Relaxed structures: F-43m LuNiSb(110) on I-42d CuInS2(110)

3 cells of LuNiSb(110) on 2 of CuInS2(110), with [1-1-2] along [1-10]; the film is strained by +3.4% and +2.4% in the plane and −1.9% along its normal. The learned potential PET-MAD placed the film on the substrate, for up to three pairs of terminations. DFT then relaxed up to 6 Å on each side of the interface, with the rest of the substrate held and the rest of the film rigid, and the same atoms of each slab alone.

The interface (24 Cu, 24 In, 33 Lu, 33 Ni, 48 S and 33 Sb atoms), relaxed in r2SCAN+rVV10:
195
Lattice="4.4591 6.3681 0 -9.0945 6.3681 0 0 0 60.48" pbc="T T F"
S 1.046 3.769 7.551
S -1.272 10.137 7.551
S -1.075 0.843 7.674
S -3.393 7.211 7.674
In -5.427 5.997 8.283
In 1.35 5.997 8.283
Cu -0.854 2.984 8.351
Cu -3.172 9.352 8.351
Cu -4.719 3.312 9.532
Cu 2.058 3.312 9.532
S -2.435 3.916 9.62
S -4.753 10.284 9.62
In -9.027 6.399 9.7
In -2.251 6.399 9.7
S -6.765 7.344 9.84
S 0.012 7.344 9.84
S -5.639 4.064 11.525
S 1.138 4.064 11.525
In -1.183 3.179 11.634
Cu -5.688 6.367 11.634
Cu 1.089 6.367 11.634
In -3.501 9.547 11.634
S -3.504 7.072 11.759
S 3.273 7.072 11.759
S -6.908 7.072 13.471
S -0.131 7.072 13.471
Cu 0 0 13.584
In -4.547 3.184 13.584
In 2.229 3.184 13.584
Cu -2.318 6.368 13.584
S -2.231 4.072 13.697
S -4.549 10.441 13.697
S -1.072 0.888 15.415
S -3.39 7.256 15.415
Cu -1.159 3.184 15.527
In -5.706 6.368 15.527
In 1.071 6.368 15.527
Cu -3.477 9.552 15.527
S 1.028 3.888 15.64
S -1.29 10.256 15.64
S -2.36 3.888 17.358
S -4.678 10.256 17.358
In 0 0 17.471
Cu -4.547 3.184 17.471
Cu 2.23 3.184 17.471
In -2.318 6.368 17.471
S -6.778 7.256 17.584
S -0.001 7.257 17.584
S -5.619 4.072 19.302
S 1.157 4.073 19.302
In -1.159 3.184 19.414
Cu -5.706 6.368 19.414
Cu 1.071 6.368 19.414
In -3.477 9.552 19.414
S -3.519 7.072 19.527
S 3.257 7.072 19.527
S -6.908 7.072 21.245
S -0.131 7.072 21.245
Cu 0 0 21.358
In -4.547 3.184 21.358
In 2.23 3.184 21.358
Cu -2.318 6.368 21.358
S -2.231 4.072 21.471
S -4.549 10.441 21.471
S -1.072 0.888 23.189
S -3.39 7.256 23.189
Cu -1.159 3.184 23.301
In -5.706 6.368 23.301
In 1.071 6.368 23.301
Cu -3.477 9.552 23.301
S 1.028 3.888 23.414
S -1.29 10.256 23.414
Cu 0.04 9.452 25.102
S -4.723 10.309 25.053
S -2.295 3.863 25.174
In -2.302 6.338 25.244
Cu 2.2 3.275 25.29
In 4.378 6.413 25.326
S -6.854 7.351 25.265
S 0.009 7.212 25.424
S -5.537 4.06 26.873
Cu -5.651 6.388 26.938
In -3.386 9.571 26.993
S 1.132 4.192 27.075
In -1.132 3.203 27.293
S -3.483 7.087 27.317
S 3.084 7.111 27.389
Cu 0.863 6.481 27.546
S -7.086 7.065 28.687
S -4.407 10.362 29.032
In 2.224 3.23 29.127
Cu 4.362 6.235 29.084
In -5.451 4.923 29.223
S -1.904 4.366 29.397
Cu -2.427 6.733 29.411
S -0.126 7.22 29.517
Lu 0.145 4.937 31.07
Lu -7.155 6.977 31.29
Lu -1.317 8.833 31.257
Sb -4.147 7.68 31.353
Sb 3.194 5.868 31.453
Ni 1.092 7.463 31.485
Ni 2.331 3.431 31.56
Sb -2.916 3.577 31.632
Ni -4.939 5.14 31.582
Sb 1.047 2.639 33.52
Ni -1.199 4.226 33.473
Sb -6.496 4.704 33.516
Ni -8.719 6.302 33.502
Sb -0.432 6.846 33.531
Ni -2.719 8.414 33.526
Lu -4.972 10.007 33.458
Lu -1.828 1.549 33.6
Lu -3.415 5.816 33.622
Lu -7.212 6.853 35.649
Sb -2.69 3.661 35.688
Lu 0.341 4.731 35.665
Ni -4.987 5.255 35.708
Sb 3.329 5.753 35.672
Ni 1.037 7.367 35.692
Sb -4.244 7.923 35.689
Lu -1.217 8.977 35.663
Ni -6.506 9.506 35.674
Lu -1.894 1.543 37.819
Sb 1.085 2.598 37.817
Ni -1.188 4.191 37.819
Sb -6.464 4.721 37.817
Lu -3.439 5.788 37.819
Ni -8.738 6.314 37.819
Sb -0.46 6.844 37.817
Ni -2.734 8.436 37.819
Lu -4.985 10.034 37.819
Sb -2.69 3.66 39.966
Lu 0.335 4.727 39.968
Ni -4.963 5.252 39.968
Sb 3.315 5.782 39.966
Lu -7.214 6.85 39.968
Ni 1.041 7.375 39.968
Sb -4.235 7.905 39.966
Lu -1.21 8.972 39.968
Ni -6.508 9.498 39.968
Lu -1.894 1.543 42.117
Sb 1.085 2.598 42.116
Ni -1.188 4.191 42.117
Sb -6.464 4.721 42.116
Lu -3.439 5.788 42.117
Ni -8.738 6.314 42.117
Sb -0.46 6.844 42.116
Ni -2.734 8.436 42.117
Lu -4.985 10.034 42.117
Sb -2.69 3.66 44.265
Lu 0.335 4.727 44.266
Ni -4.963 5.252 44.266
Sb 3.315 5.782 44.265
Lu -7.214 6.85 44.266
Ni 1.041 7.375 44.266
Sb -4.235 7.905 44.265
Lu -1.21 8.972 44.266
Ni -6.508 9.498 44.266
Lu -1.894 1.543 46.415
Sb 1.085 2.598 46.414
Ni -1.188 4.191 46.415
Sb -6.464 4.721 46.414
Lu -3.439 5.788 46.415
Ni -8.738 6.314 46.415
Sb -0.46 6.844 46.414
Ni -2.734 8.436 46.415
Lu -4.985 10.034 46.415
Sb -2.684 3.662 48.556
Lu 0.341 4.729 48.553
Ni -4.968 5.255 48.562
Sb 3.32 5.785 48.556
Lu -7.208 6.851 48.553
Ni 1.036 7.377 48.562
Sb -4.229 7.908 48.556
Lu -1.204 8.974 48.553
Ni -6.514 9.5 48.562
Lu -1.882 1.55 50.72
Sb 1.078 2.595 50.713
Ni -1.165 4.2 50.703
Sb -6.472 4.718 50.713
Lu -3.427 5.795 50.72
Ni -8.714 6.323 50.703
Sb -0.467 6.84 50.713
Ni -2.71 8.446 50.703
Lu -4.972 10.04 50.72
Ni -4.921 5.272 52.696
Ni 1.083 7.395 52.696
Ni -6.466 9.518 52.696
Lu 0.338 4.726 52.831
Lu -7.212 6.849 52.831
Lu -1.208 8.972 52.831
Sb -2.719 3.657 52.932
Sb 3.285 5.779 52.932
Sb -4.264 7.902 52.932

The strained slab of F-43m LuNiSb(110) alone (33 Lu, 33 Ni and 33 Sb atoms), relaxed in r2SCAN+rVV10:
99
Lattice="4.4591 6.3681 0 -9.0945 6.3681 0 0 0 35.84" pbc="T T F"
Sb -2.772 3.681 7.113
Sb 3.232 5.804 7.113
Sb -4.317 7.927 7.113
Lu 0.289 4.758 7.255
Lu -7.26 6.88 7.255
Lu -1.256 9.003 7.255
Ni -5.005 5.289 7.387
Ni 0.999 7.412 7.387
Ni -6.55 9.534 7.387
Lu -1.945 1.568 9.317
Sb 1.006 2.616 9.333
Ni -1.192 4.231 9.348
Sb -6.544 4.738 9.333
Lu -3.49 5.813 9.317
Ni -8.742 6.354 9.348
Sb -0.539 6.861 9.333
Ni -2.737 8.477 9.348
Lu -5.035 10.059 9.317
Sb -2.747 3.683 11.479
Lu 0.285 4.752 11.483
Ni -5.036 5.272 11.486
Sb 3.258 5.806 11.479
Lu -7.265 6.875 11.483
Ni 0.968 7.395 11.486
Sb -4.292 7.929 11.479
Lu -1.261 8.997 11.483
Ni -6.581 9.517 11.486
Lu -1.959 1.562 13.623
Sb 1.02 2.618 13.622
Ni -1.253 4.21 13.623
Sb -6.529 4.741 13.622
Lu -3.504 5.808 13.623
Ni -8.803 6.333 13.623
Sb -0.525 6.863 13.622
Ni -2.798 8.456 13.623
Lu -5.049 10.053 13.623
Sb -2.755 3.679 15.771
Lu 0.27 4.747 15.772
Ni -5.028 5.272 15.772
Sb 3.25 5.802 15.771
Lu -7.279 6.869 15.772
Ni 0.976 7.395 15.772
Sb -4.3 7.925 15.771
Lu -1.275 8.992 15.772
Ni -6.573 9.517 15.772
Lu -1.959 1.562 17.921
Sb 1.02 2.618 17.92
Ni -1.253 4.21 17.921
Sb -6.529 4.741 17.92
Lu -3.504 5.808 17.921
Ni -8.803 6.333 17.921
Sb -0.525 6.863 17.92
Ni -2.798 8.456 17.921
Lu -5.049 10.053 17.921
Sb -2.755 3.679 20.069
Lu 0.27 4.747 20.07
Ni -5.028 5.272 20.07
Sb 3.25 5.802 20.069
Lu -7.279 6.869 20.07
Ni 0.976 7.395 20.07
Sb -4.3 7.925 20.069
Lu -1.275 8.992 20.07
Ni -6.573 9.517 20.07
Lu -1.959 1.562 22.22
Sb 1.02 2.618 22.218
Ni -1.253 4.21 22.219
Sb -6.529 4.741 22.218
Lu -3.504 5.808 22.22
Ni -8.803 6.333 22.219
Sb -0.525 6.863 22.218
Ni -2.798 8.456 22.219
Lu -5.049 10.053 22.22
Sb -2.749 3.682 24.361
Lu 0.277 4.748 24.357
Ni -5.033 5.274 24.366
Sb 3.256 5.805 24.361
Lu -7.273 6.871 24.357
Ni 0.971 7.397 24.366
Sb -4.294 7.928 24.361
Lu -1.269 8.994 24.357
Ni -6.579 9.52 24.366
Lu -1.947 1.569 26.525
Sb 1.013 2.615 26.517
Ni -1.23 4.22 26.508
Sb -6.536 4.737 26.517
Lu -3.492 5.815 26.525
Ni -8.779 6.343 26.508
Sb -0.532 6.86 26.517
Ni -2.775 8.466 26.508
Lu -5.037 10.06 26.525
Ni -4.986 5.292 28.5
Ni 1.018 7.415 28.5
Ni -6.531 9.537 28.5
Lu 0.273 4.746 28.636
Lu -7.277 6.869 28.636
Lu -1.273 8.991 28.636
Sb -2.784 3.676 28.736
Sb 3.22 5.799 28.736
Sb -4.329 7.922 28.736
